Relaxed structures: Fm-3m Pd(111) on R3m MoS2(0001)

4 cells of Pd(111) on 3 of MoS2(0001), with [1-10] along [10-10]; the film is strained by −0.1% and −0.1% in the plane and +0.3% along its normal. The learned potential PET-MAD placed the film on the substrate, for up to three pairs of terminations. DFT then relaxed up to 6 Å on each side of the interface, with the rest of the substrate held and the rest of the film rigid, and the same atoms of each slab alone.

The interface (Mo12Pd24S24), relaxed in r2SCAN+rVV10:
60
Lattice="0 5.5037 0 -4.7663 -2.7519 0 0 0 48" pbc="T T F"
S -3.18 -1.825 6.502
S -1.591 0.926 6.502
S -0.002 3.678 6.502
Mo -3.18 0.008 8.056
Mo -0.003 0.008 8.056
Mo -1.591 2.76 8.056
S -3.179 -1.824 9.61
S -1.591 0.927 9.61
S -0.002 3.679 9.61
S -3.178 0 12.645
S 0 0 12.645
S -1.589 2.752 12.645
Mo -1.589 -0.917 14.199
Mo -3.178 1.835 14.199
Mo 0 1.835 14.199
S -3.178 0 15.754
S 0 0 15.754
S -1.589 2.752 15.754
S -1.589 -0.917 18.848
S -3.178 1.835 18.848
S 0 1.835 18.848
Mo -3.178 -1.835 20.402
Mo -1.589 0.917 20.402
Mo 0 3.669 20.402
S -1.589 -0.917 21.957
S -3.178 1.835 21.957
S 0 1.835 21.957
S -3.175 -1.832 24.96
S -4.758 0.911 24.96
S -1.591 0.909 24.959
Mo -3.174 -0.004 26.515
Mo -4.764 2.749 26.506
Mo -1.586 2.747 26.503
S -1.559 0.928 28.086
S -3.173 3.634 28.084
S -0.024 3.68 28.08
Pd -3.139 -0.016 30.343
Pd -0.795 1.34 30.309
Pd -3.146 2.779 30.31
Pd -0.722 4.088 30.311
Pd -4.737 -0.047 32.585
Pd -2.372 1.368 32.587
Pd -4.736 2.727 32.595
Pd -2.33 4.116 32.589
Pd -3.933 -1.39 34.834
Pd -1.553 -0.009 34.835
Pd -3.938 1.361 34.833
Pd -1.552 2.739 34.824
Pd -3.133 0 37.075
Pd -0.75 1.376 37.075
Pd -3.133 2.752 37.075
Pd -0.75 4.128 37.075
Pd -4.721 -0.002 39.306
Pd -2.338 1.374 39.306
Pd -4.721 2.75 39.306
Pd -2.338 4.126 39.306
Pd -3.925 -1.375 41.565
Pd -1.542 0.001 41.565
Pd -3.925 1.377 41.565
Pd -1.542 2.753 41.565

The strained slab of Fm-3m Pd(111) alone (Pd24), relaxed in r2SCAN+rVV10:
24
Lattice="0 5.5037 0 -4.7663 -2.7519 0 0 0 25.6" pbc="T T F"
Pd -3.147 -0.016 7.197
Pd -0.767 1.359 7.197
Pd -3.148 2.738 7.198
Pd -0.763 4.111 7.197
Pd -4.734 -0.016 9.456
Pd -2.353 1.362 9.456
Pd -4.735 2.736 9.458
Pd -2.35 4.114 9.456
Pd -3.939 -1.39 11.683
Pd -1.556 -0.012 11.683
Pd -3.939 1.364 11.683
Pd -1.556 2.74 11.683
Pd -3.144 -0.011 13.913
Pd -0.761 1.365 13.913
Pd -3.144 2.741 13.913
Pd -0.761 4.117 13.913
Pd -4.733 -0.013 16.144
Pd -2.349 1.363 16.144
Pd -4.733 2.739 16.144
Pd -2.349 4.115 16.144
Pd -3.937 -1.386 18.403
Pd -1.554 -0.01 18.403
Pd -3.937 1.365 18.403
Pd -1.554 2.741 18.403
